Relaxed structures: Cc Cu2SiS3(010) on P42/nmc ZrO2(100)

1 cell of Cu2SiS3(010) on 2 of ZrO2(100), with [100] along [011]; the film is strained by +2.2% and −2.1% in the plane and −0.4% along its normal. The learned potential PET-MAD placed the film on the substrate, for up to three pairs of terminations. DFT then relaxed up to 6 Å on each side of the interface, with the rest of the substrate held and the rest of the film rigid, and the same atoms of each slab alone.

The strained slab of Cc Cu2SiS3(010) alone (16 Cu, 24 S and 8 Si atoms), relaxed in r2SCAN+rVV10:
48
Lattice="3.5958 5.2012 0 -3.5958 5.2012 0 0 0 34.56" pbc="T T F"
S 0.035 6.026 6.85
S -0.118 0.938 7.003
Cu -1.835 5.218 7.728
Si 1.749 5.255 7.726
S 1.838 3.482 8.839
Cu 0.069 7.156 8.817
Cu -0.018 2.112 8.965
S -1.835 3.509 9.151
Si -1.696 4.736 10.84
Cu 1.749 4.704 10.754
S 0.064 0.818 10.919
S -0.073 6.066 10.853
S -1.743 3.409 12.607
Si 0.102 2.151 12.696
S 1.723 3.473 12.694
Cu -0.052 7.321 12.736
S -0.05 0.925 14.39
Cu -1.858 4.74 14.473
Cu 1.737 4.737 14.576
S -0.049 6.128 14.656
Cu -0.05 2.117 16.312
S 1.853 3.409 16.441
S -1.87 3.473 16.355
Si 0.105 7.354 16.35
S 0.055 6.009 18.119
S -0.075 0.872 18.205
Cu -1.85 4.721 18.247
Si 1.899 4.752 18.208
S 1.748 3.525 19.902
Cu -0.06 7.341 19.985
Cu -0.061 2.136 20.088
S -1.847 3.527 20.168
Cu 1.748 4.718 21.824
Si -1.693 4.753 21.862
S -0.072 6.073 21.867
S 0.055 0.808 21.953
S -1.73 3.417 23.641
Si 0.099 2.133 23.734
S 1.725 3.46 23.702
Cu -0.04 7.313 23.799
S -0.034 0.892 25.409
Cu -1.816 4.682 25.594
Cu 1.85 4.546 25.727
S 0.029 6.092 25.707
Cu -0.027 2.619 26.802
Si -0.044 7.835 26.853
S -1.913 3.513 27.561
S 1.841 3.414 27.701
